Relaxed surfaces of BaLaTi2NO5 (Pmc21)

Miller indices refer to the conventional cell with roughly a = 8.0 Å, b = 5.6 Å, c = 5.6 Å. A slab's termination, or an adsorbate's site, needn't be the most stable one. Unless it was free, the lattice is the bulk crystal's, which may come from another functional.

A (100) slab (4 Ba, 4 La, 4 N, 20 O and 8 Ti atoms), relaxed in r2SCAN with the first 18 atoms held:
40
Lattice="5.6042 0 0 0 5.6047 0 0 0 29.7779" pbc="T T F"
Ti 1.419 0.08 11.825
Ti 4.185 2.882 11.825
O 2.836 1.379 11.902
O 2.768 4.182 11.902
O 1.323 0.021 13.893
Ba 4.206 0.044 13.893
Ba 1.399 2.847 13.893
O 4.281 2.823 13.893
O 2.836 1.379 15.885
O 2.768 4.182 15.885
Ti 1.419 0.08 15.961
Ti 4.185 2.882 15.961
O 0.029 1.443 16.07
O 5.575 4.245 16.07
La 4.2 0.12 17.886
N 4.037 2.793 17.886
La 1.404 2.922 17.886
N 1.567 5.595 17.886
O 2.817 1.409 7.896
O 2.787 4.212 7.896
Ti 1.45 0.052 8.076
O 0.009 1.434 8.114
Ti 4.155 2.854 8.076
O 5.595 4.236 8.114
La 4.225 0.07 9.761
La 1.379 2.872 9.761
N 1.582 0.013 9.883
N 4.022 2.815 9.883
O 0.029 1.431 11.692
O 5.575 4.233 11.692
Ti 1.425 0.069 19.846
O 0.202 1.607 19.753
Ti 4.179 2.871 19.846
O 5.402 4.409 19.753
O 3.017 1.192 19.91
O 2.587 3.994 19.91
O 1.341 0.012 21.828
O 4.263 2.814 21.828
Ba 4.22 0.019 21.864
Ba 1.384 2.821 21.864
